Relaxed structures: Fm-3m Pt(100) on Fm-3m BaO(100)

2 cells of Pt(100) on 1 of BaO(100), with [010] along [011]; the film is strained by −0.9% and −0.9% in the plane and +1.5% along its normal. The learned potential PET-MAD placed the film on the substrate, for up to three pairs of terminations. DFT then relaxed up to 6 Å on each side of the interface, with the rest of the substrate held and the rest of the film rigid, and the same atoms of each slab alone.

The interface (Ba7O7Pt12), relaxed in r2SCAN+rVV10:
26
Lattice="3.9007 0 0 0 3.9007 0 0 0 43.2" pbc="T T F"
Ba 3.9 3.9 7.068
O 1.946 1.942 7.206
O 3.893 0.004 9.739
Ba 1.953 1.954 9.798
Ba 0 0 12.578
O 1.95 1.95 12.578
O 0 0 15.336
Ba 1.95 1.95 15.336
Ba 0 0 18.094
O 1.95 1.95 18.094
O 3.892 3.898 20.795
Ba 1.951 1.949 20.855
Ba 0.003 3.897 23.581
O 1.953 1.943 23.654
Pt 1.953 1.939 25.867
Pt 0.001 3.887 26.41
Pt 0 1.936 28.183
Pt 1.951 3.886 28.183
Pt 0 3.886 30.146
Pt 1.95 1.935 30.171
Pt 3.9 1.935 32.122
Pt 1.95 3.885 32.122
Pt 1.95 1.934 34.11
Pt 3.9 3.884 34.11
Pt 3.899 1.934 36.048
Pt 1.949 3.885 36.048

The strained slab of Fm-3m Pt(100) alone (Pt12), relaxed in r2SCAN+rVV10:
12
Lattice="3.9007 0 0 0 3.9007 0 0 0 23.04" pbc="T T F"
Pt 1.951 1.93 6.645
Pt 0.001 3.88 6.645
Pt 0 1.93 8.569
Pt 1.951 3.88 8.569
Pt 1.95 1.93 10.537
Pt 0 3.88 10.537
Pt 3.9 1.93 12.511
Pt 1.95 3.88 12.511
Pt 1.949 1.929 14.499
Pt 3.9 3.879 14.499
Pt 3.899 1.929 16.437
Pt 1.948 3.879 16.437
